Relaxed structures from a DFT study of these cases:
- HfCl4 adsorbed on a full inhibitor layer of CF3COOH (bound by CF3COOH + OH* → C2O2F3* + H2O; 4.2 per nm²) on amorphous HfO2 with 6.7 OH per nm²
- the reaction [C2F3O2]* + HfCl4 → Cl* + [C2F3O2]HfCl3* at a full inhibitor layer of CF3COOH (bound by CF3COOH + OH* → C2O2F3* + H2O; 4.2 per nm²) on amorphous HfO2 with 6.7 OH per nm²
- the reaction O-H* + HfCl4 → O-HfCl3* + HCl at a full inhibitor layer of CF3COOH (bound by CF3COOH + OH* → C2O2F3* + H2O; 4.2 per nm²) on amorphous HfO2 with 6.7 OH per nm²
- the reaction HfCl4 → HfCl3* + Cl* at a full inhibitor layer of CF3COOH (bound by CF3COOH + OH* → C2O2F3* + H2O; 4.2 per nm²) on amorphous HfO2 with 6.7 OH per nm²
- HfCl4 adsorbed on a full inhibitor layer of CF3COOH (bound by CF3COOH + OH* → C2O2F3* + H2O; 4.2 per nm²), less one molecule per cell, on amorphous HfO2 with 6.7 OH per nm²
- the reaction [C2F3O2]* + HfCl4 → Cl* + [C2F3O2]HfCl3* at a full inhibitor layer of CF3COOH (bound by CF3COOH + OH* → C2O2F3* + H2O; 4.2 per nm²), less one molecule per cell, on amorphous HfO2 with 6.7 OH per nm²
- the reaction O-H* + HfCl4 → O-HfCl3* + HCl at a full inhibitor layer of CF3COOH (bound by CF3COOH + OH* → C2O2F3* + H2O; 4.2 per nm²), less one molecule per cell, on amorphous HfO2 with 6.7 OH per nm²

They can include metastable forms and reference structures, such as a clean host or a free molecule. Learned potentials proposed many of the starting structures, and made any amorphous part.

A slab (C8F12H10Hf28O67), relaxed in r2SCAN+rVV10 with the first 49 atoms held:
125
Lattice="11.0452 0 0 -0.3012 10.8186 0 0 0 27.5" pbc="T T F"
H 3.936 6.808 6
O 4.147 7.473 6.655
H 0.503 1.544 7.021
H 2.618 3.776 7.005
O 1.034 0.885 7.479
O 1.971 3.436 7.627
H 6.892 8.544 7.691
O 1.544 9.102 7.869
O 9.528 8.735 8.066
Hf 3.057 7.979 8.209
H 4.377 10.627 8.22
O 2.018 6.307 8.3
O 4.565 9.685 8.312
O 6.901 8.257 8.61
Hf -0.088 9.996 8.559
O 10.165 4.413 8.75
Hf 2.333 1.742 8.914
O 4.261 1.958 8.916
Hf 1.026 4.792 8.981
H 6.879 6.044 8.958
O 9.872 0.572 9.287
O 6.962 5.309 9.578
O 7.571 2.533 9.751
Hf 8.725 8.243 9.782
O 1.72 0.124 9.932
Hf 5.617 9.168 10.042
O 1.548 3.061 10.13
Hf 8.717 4.309 10.109
O 3.958 7.954 10.117
Hf 5.618 2.347 10.356
O 9.403 6.454 10.389
O 10.53 9.066 10.431
O 5.564 0.263 10.567
Hf 8.797 1.012 10.78
O 7.66 9.826 10.836
O 0.983 5.385 10.872
O 5.046 4.194 10.951
O 6.887 7.56 10.973
O 9.74 2.813 11.215
Hf 6.206 5.764 11.69
O 1.466 8.172 11.661
Hf 0.733 10.249 11.7
Hf -0.152 6.857 11.828
Hf 0.517 3.438 11.92
O 7.726 4.499 11.956
O 4.279 2.079 12.061
O 6.846 1.814 12.203
Hf 3.387 7.977 12.179
O 5.192 9.052 12.168
O 10.003 0.18 12.214
O 4.169 6.136 12.349
O 1.05 1.481 12.357
O 10.313 5.039 12.644
O 2.816 10.182 12.583
Hf 5.174 0.312 12.685
Hf 4.042 3.962 12.759
O 9.377 8.111 12.784
Hf 7.354 8.726 12.791
O 2.096 4.088 13.191
Hf 7.476 3.188 13.542
O 6.755 6.893 13.454
O 5.8 4.398 13.553
O 6.647 10.473 13.635
O 0.413 9.906 13.695
Hf 10.758 1.042 13.955
O 0.375 6.859 13.953
O 8.847 1.768 14.145
O 0.009 3.1 14.09
O 2.891 8.105 14.216
O 4.328 0.29 14.635
O 3.903 3.082 14.745
O 8.293 4.775 14.674
Hf 10.299 5.048 14.656
Hf 10.094 8.593 14.739
Hf 2.229 10.04 14.67
O 7.911 8.672 14.908
O 6.498 2.042 14.992
H 5.803 4.931 14.98
O 1.577 1.174 15.142
Hf 1.885 3.212 15.068
Hf 7.896 0.346 15.28
Hf 7.533 6.614 15.297
O 9.556 10.538 15.314
Hf 1.779 6.936 15.507
O 9.541 6.775 15.646
O 1.008 4.963 15.708
O 3.465 5.914 15.834
O 0.836 8.72 15.82
O 6.009 5.336 15.9
Hf 4.821 1.723 15.979
O 9.896 3.49 16.462
O 6.33 0.141 16.687
O 3.146 9.403 16.662
O 8.578 1.716 16.972
O 2.989 3.211 16.989
Hf 4.404 4.926 17.137
C 9.181 2.792 17.196
O 7.12 7.323 17.314
O 3.732 0.63 17.51
O 5.497 3.111 17.469
H 6.452 3.23 17.508
H 6.525 0.089 17.628
C 3.401 10.193 17.58
O 1.519 6.878 17.712
H 2.603 2.905 17.818
C 6.531 6.939 18.343
F 8.048 4.408 18.472
O 5.603 6.103 18.452
C 8.952 3.39 18.61
C 1.973 6.197 18.64
O 3.01 5.477 18.654
F 3.942 8.306 18.936
C 3.686 9.618 18.982
F 10.063 3.908 19.125
F 8.438 2.525 19.479
F 7.314 8.87 19.472
F 4.751 10.225 19.525
C 7.046 7.572 19.66
F -0.026 6.687 19.841
F 2.634 9.819 19.777
C 1.221 6.255 19.992
F 8.18 6.957 20.018
F 1.191 5.048 20.567
F 6.168 7.457 20.649
F 1.868 7.094 20.815

A slab (C8F12H10Hf28O67), relaxed in r2SCAN+rVV10 with the first 49 atoms held:
125
Lattice="11.0452 0 0 -0.3012 10.8186 0 0 0 27.5" pbc="T T F"
H 3.936 6.808 6
O 4.147 7.473 6.655
H 0.503 1.544 7.021
H 2.618 3.776 7.005
O 1.034 0.885 7.479
O 1.971 3.436 7.627
H 6.892 8.544 7.691
O 1.544 9.102 7.869
O 9.528 8.735 8.066
Hf 3.057 7.979 8.209
H 4.377 10.627 8.22
O 2.018 6.307 8.3
O 4.565 9.685 8.312
O 6.901 8.257 8.61
Hf -0.088 9.996 8.559
O 10.165 4.413 8.75
Hf 2.333 1.742 8.914
O 4.261 1.958 8.916
Hf 1.026 4.792 8.981
H 6.879 6.044 8.958
O 9.872 0.572 9.287
O 6.962 5.309 9.578
O 7.571 2.533 9.751
Hf 8.725 8.243 9.782
O 1.72 0.124 9.932
Hf 5.617 9.168 10.042
O 1.548 3.061 10.13
Hf 8.717 4.309 10.109
O 3.958 7.954 10.117
Hf 5.618 2.347 10.356
O 9.403 6.454 10.389
O 10.53 9.066 10.431
O 5.564 0.263 10.567
Hf 8.797 1.012 10.78
O 7.66 9.826 10.836
O 0.983 5.385 10.872
O 5.046 4.194 10.951
O 6.887 7.56 10.973
O 9.74 2.813 11.215
Hf 6.206 5.764 11.69
O 1.466 8.172 11.661
Hf 0.733 10.249 11.7
Hf -0.152 6.857 11.828
Hf 0.517 3.438 11.92
O 7.726 4.499 11.956
O 4.279 2.079 12.061
O 6.846 1.814 12.203
Hf 3.387 7.977 12.179
O 5.192 9.052 12.168
O 10.001 0.181 12.216
O 4.17 6.137 12.349
O 1.051 1.479 12.356
O 10.313 5.039 12.644
O 2.816 10.181 12.582
Hf 5.175 0.313 12.686
Hf 4.042 3.961 12.76
O 9.378 8.111 12.781
Hf 7.356 8.728 12.789
O 2.098 4.087 13.189
Hf 7.474 3.189 13.542
O 6.756 6.894 13.453
O 5.8 4.4 13.556
O 6.648 10.475 13.634
O 0.413 9.907 13.695
Hf 10.758 1.043 13.955
O 0.375 6.859 13.952
O 8.848 1.773 14.144
O 0.011 3.099 14.087
O 2.892 8.105 14.219
O 4.323 0.296 14.632
O 3.904 3.08 14.746
O 8.291 4.774 14.674
Hf 10.298 5.046 14.657
Hf 10.093 8.595 14.737
Hf 2.23 10.039 14.669
O 7.914 8.675 14.902
O 6.497 2.042 14.993
H 5.803 4.935 14.981
O 1.578 1.172 15.146
Hf 1.887 3.211 15.068
Hf 7.898 0.35 15.277
Hf 7.534 6.617 15.293
O 9.556 10.541 15.316
Hf 1.774 6.935 15.507
O 9.54 6.776 15.644
O 1.01 4.961 15.704
O 3.461 5.913 15.832
O 0.831 8.718 15.82
O 6.008 5.344 15.901
Hf 4.822 1.719 15.983
O 9.902 3.507 16.456
O 6.331 0.144 16.675
O 3.121 9.431 16.674
O 8.573 1.743 16.969
O 2.993 3.205 16.989
Hf 4.402 4.931 17.135
C 9.167 2.824 17.186
O 7.099 7.366 17.29
O 5.501 3.121 17.46
H 6.457 3.235 17.474
H 6.497 0 17.611
O 3.763 0.638 17.554
C 3.325 10.209 17.617
O 1.502 6.86 17.715
H 2.607 2.903 17.82
C 6.47 7.026 18.311
F 8.043 4.498 18.405
O 5.561 6.174 18.431
C 8.909 3.453 18.582
C 1.964 6.183 18.643
O 3.001 5.463 18.652
F 3.841 8.352 19.012
C 3.35 9.601 19.035
F 10.019 3.943 19.125
F 8.342 2.617 19.446
F 6.767 9.111 19.379
F 2.1 9.553 19.509
C 6.894 7.785 19.593
F 0.005 6.747 19.883
F 8.177 7.531 19.861
F 4.096 10.324 19.868
C 1.222 6.229 20.002
F 1.117 4.997 20.514
F 6.159 7.457 20.644
F 1.925 6.977 20.864

A slab (C8Cl4F12H10Hf29O67), relaxed in r2SCAN+rVV10 with the first 49 atoms held:
130
Lattice="11.0452 0 0 -0.3012 10.8186 0 0 0 30" pbc="T T F"
H 3.936 6.808 6
O 4.147 7.473 6.655
H 0.503 1.544 7.021
H 2.618 3.776 7.005
O 1.034 0.885 7.479
O 1.971 3.436 7.627
H 6.892 8.544 7.691
O 1.544 9.102 7.87
O 9.528 8.735 8.066
Hf 3.057 7.979 8.209
H 4.377 10.627 8.22
O 2.018 6.307 8.3
O 4.565 9.685 8.312
O 6.901 8.257 8.61
Hf -0.088 9.996 8.559
O 10.165 4.413 8.75
Hf 2.333 1.742 8.914
O 4.261 1.958 8.916
Hf 1.026 4.792 8.981
H 6.879 6.044 8.958
O 9.872 0.572 9.287
O 6.962 5.309 9.578
O 7.571 2.533 9.751
Hf 8.725 8.243 9.782
O 1.72 0.124 9.932
Hf 5.617 9.168 10.042
O 1.548 3.061 10.13
Hf 8.717 4.309 10.109
O 3.958 7.954 10.117
Hf 5.618 2.347 10.356
O 9.403 6.454 10.389
O 10.53 9.066 10.431
O 5.564 0.263 10.567
Hf 8.797 1.012 10.78
O 7.66 9.826 10.836
O 0.983 5.385 10.872
O 5.046 4.194 10.951
O 6.887 7.56 10.973
O 9.74 2.813 11.216
Hf 6.206 5.764 11.69
O 1.466 8.172 11.661
Hf 0.733 10.249 11.7
Hf -0.152 6.857 11.828
Hf 0.517 3.438 11.92
O 7.726 4.499 11.956
O 4.279 2.079 12.061
O 6.846 1.814 12.203
Hf 3.387 7.977 12.179
O 5.192 9.052 12.168
O 9.976 0.151 12.204
O 0.997 1.468 12.294
O 4.154 6.112 12.326
O 10.337 5.026 12.634
O 2.826 10.179 12.574
Hf 5.179 0.308 12.68
Hf 4.002 3.994 12.661
O 9.352 8.088 12.779
Hf 7.338 8.718 12.812
O 2.161 3.883 13.321
O 6.667 6.884 13.463
Hf 7.449 3.164 13.573
O 5.657 4.205 13.645
O 0.405 9.865 13.665
O 6.633 10.47 13.668
Hf 10.739 1.023 13.912
O 0.357 6.872 13.94
O 8.812 1.729 14.122
O -0.036 3.072 14.119
O 2.945 8.114 14.229
O 8.223 4.847 14.531
O 4.326 0.431 14.586
Hf 10.259 5.045 14.654
Hf 10.103 8.552 14.736
Hf 2.206 10.053 14.662
O 7.903 8.657 14.9
O 1.584 1.105 14.958
O 6.527 2.05 15.102
H 5.791 4.764 15.139
Hf 7.953 0.306 15.31
Hf 1.76 3.105 15.299
Hf 7.477 6.586 15.313
O 9.585 10.509 15.296
Hf 1.797 6.906 15.518
O 9.495 6.757 15.637
O 0.995 4.975 15.661
O 0.896 8.731 15.79
O 3.758 3.185 15.868
O 6.035 5.194 16.01
O 3.486 6.01 16.014
Hf 4.973 1.53 16.128
O 9.613 3.658 16.279
O 6.403 0.02 16.733
O 2.994 10.23 16.746
O 8.695 1.713 16.96
C 9.229 2.84 17.127
Hf 4.364 4.834 17.247
O 7.075 7.28 17.304
Cl 1.16 2.456 17.59
O 1.249 6.867 17.617
O 5.736 2.892 17.746
H 6.688 3.036 17.674
H 6.316 10.795 17.688
C 3.285 10.56 17.906
O 4.131 0.847 18.171
C 6.547 6.868 18.363
O 5.625 6.034 18.491
C 9.264 3.382 18.577
O 2.918 5.752 18.626
C 1.815 6.334 18.59
F 3.595 8.362 18.564
F 10.134 4.369 18.735
O 3.715 3.485 18.805
F 8.022 3.941 18.776
C 3.038 9.51 19.002
F 1.727 9.334 19.146
H 2.851 3.647 19.202
F 7.886 8.512 19.438
F 9.452 2.462 19.5
C 7.109 7.458 19.683
Cl 6.73 0.576 19.801
Hf 5.039 2.293 19.814
F -0.107 6.914 19.894
C 1.114 6.401 19.97
F 3.583 9.808 20.161
F 7.838 6.526 20.3
F 1.037 5.166 20.487
F 6.111 7.832 20.482
F 1.845 7.148 20.808
Cl 6.09 3.884 21.121
Cl 3.341 1.671 21.287

A slab (C8Cl4F12H10Hf29O67), relaxed in r2SCAN+rVV10 with the first 49 atoms held:
130
Lattice="11.0452 0 0 -0.3012 10.8186 0 0 0 30" pbc="T T F"
H 3.936 6.808 6
O 4.147 7.473 6.655
H 0.503 1.544 7.021
H 2.618 3.776 7.005
O 1.034 0.885 7.479
O 1.971 3.436 7.627
H 6.892 8.544 7.691
O 1.544 9.102 7.87
O 9.528 8.735 8.066
Hf 3.057 7.979 8.209
H 4.377 10.627 8.22
O 2.018 6.307 8.3
O 4.565 9.685 8.312
O 6.901 8.257 8.61
Hf -0.088 9.996 8.559
O 10.165 4.413 8.75
Hf 2.333 1.742 8.914
O 4.261 1.958 8.916
Hf 1.026 4.792 8.981
H 6.879 6.044 8.958
O 9.872 0.572 9.287
O 6.962 5.309 9.578
O 7.571 2.533 9.751
Hf 8.725 8.243 9.782
O 1.72 0.124 9.932
Hf 5.617 9.168 10.042
O 1.548 3.061 10.13
Hf 8.717 4.309 10.109
O 3.958 7.954 10.117
Hf 5.618 2.347 10.356
O 9.403 6.454 10.389
O 10.53 9.066 10.431
O 5.564 0.263 10.567
Hf 8.797 1.012 10.78
O 7.66 9.826 10.836
O 0.983 5.385 10.872
O 5.046 4.194 10.951
O 6.887 7.56 10.973
O 9.74 2.813 11.216
Hf 6.206 5.764 11.69
O 1.466 8.172 11.661
Hf 0.733 10.249 11.7
Hf -0.152 6.857 11.828
Hf 0.517 3.438 11.92
O 7.726 4.499 11.956
O 4.279 2.079 12.061
O 6.846 1.814 12.203
Hf 3.387 7.977 12.179
O 5.192 9.052 12.168
O 9.971 0.154 12.206
O 0.992 1.472 12.293
O 4.153 6.111 12.325
O 10.336 5.026 12.63
O 2.817 10.177 12.57
Hf 5.185 0.308 12.685
Hf 3.999 3.993 12.658
O 9.357 8.087 12.782
Hf 7.34 8.717 12.811
O 2.161 3.89 13.332
O 6.668 6.881 13.461
Hf 7.427 3.152 13.594
O 5.64 4.196 13.661
O 0.4 9.872 13.663
O 6.64 10.465 13.668
Hf 10.731 1.03 13.915
O 0.371 6.865 13.933
O 8.801 1.732 14.138
O -0.041 3.076 14.121
O 2.973 8.115 14.238
O 8.222 4.839 14.529
O 4.332 0.404 14.576
Hf 10.258 5.036 14.649
Hf 10.11 8.551 14.731
Hf 2.195 10.062 14.657
O 7.909 8.652 14.898
O 1.573 1.122 14.951
O 6.494 2.01 15.114
H 5.783 4.783 15.117
Hf 7.943 0.301 15.323
Hf 1.774 3.12 15.3
Hf 7.492 6.588 15.308
O 9.584 10.505 15.296
Hf 1.821 6.89 15.493
O 9.508 6.756 15.629
O 0.975 4.977 15.678
O 0.925 8.722 15.766
O 3.75 3.125 15.93
O 6.044 5.2 15.994
O 3.474 5.897 15.957
Hf 4.947 1.456 16.178
O 9.601 3.652 16.291
O 2.931 10.551 16.743
O 6.099 10.808 16.762
O 8.701 1.692 16.956
C 9.235 2.82 17.131
Hf 4.415 4.83 17.251
O 7.142 7.27 17.306
Cl 1.164 2.491 17.599
O 1.407 6.941 17.621
H 6.659 3.026 17.68
H 6.297 10.744 17.719
O 5.705 2.897 17.756
C 3.129 0.159 17.922
F 0.692 9.984 18.169
O 3.989 0.974 18.337
C 6.677 6.793 18.371
O 5.79 5.928 18.498
C 9.286 3.329 18.593
O 3.213 6.058 18.626
C 2.047 6.508 18.598
F 8.029 3.832 18.828
F 10.121 4.343 18.762
O 3.725 3.63 18.928
C 1.75 10.378 18.854
H 2.917 3.894 19.386
F 2.331 9.294 19.42
F 9.528 2.392 19.49
F 7.89 8.513 19.477
C 7.297 7.336 19.685
F 1.676 0.383 19.808
Cl 6.698 0.611 19.785
Hf 5.056 2.371 19.883
F 0.113 6.97 19.933
C 1.331 6.45 19.971
F 8.22 6.467 20.113
F 1.232 5.143 20.312
F 6.368 7.481 20.623
F 2.041 7.059 20.916
Cl 6.175 3.962 21.138
Cl 3.64 1.634 21.567
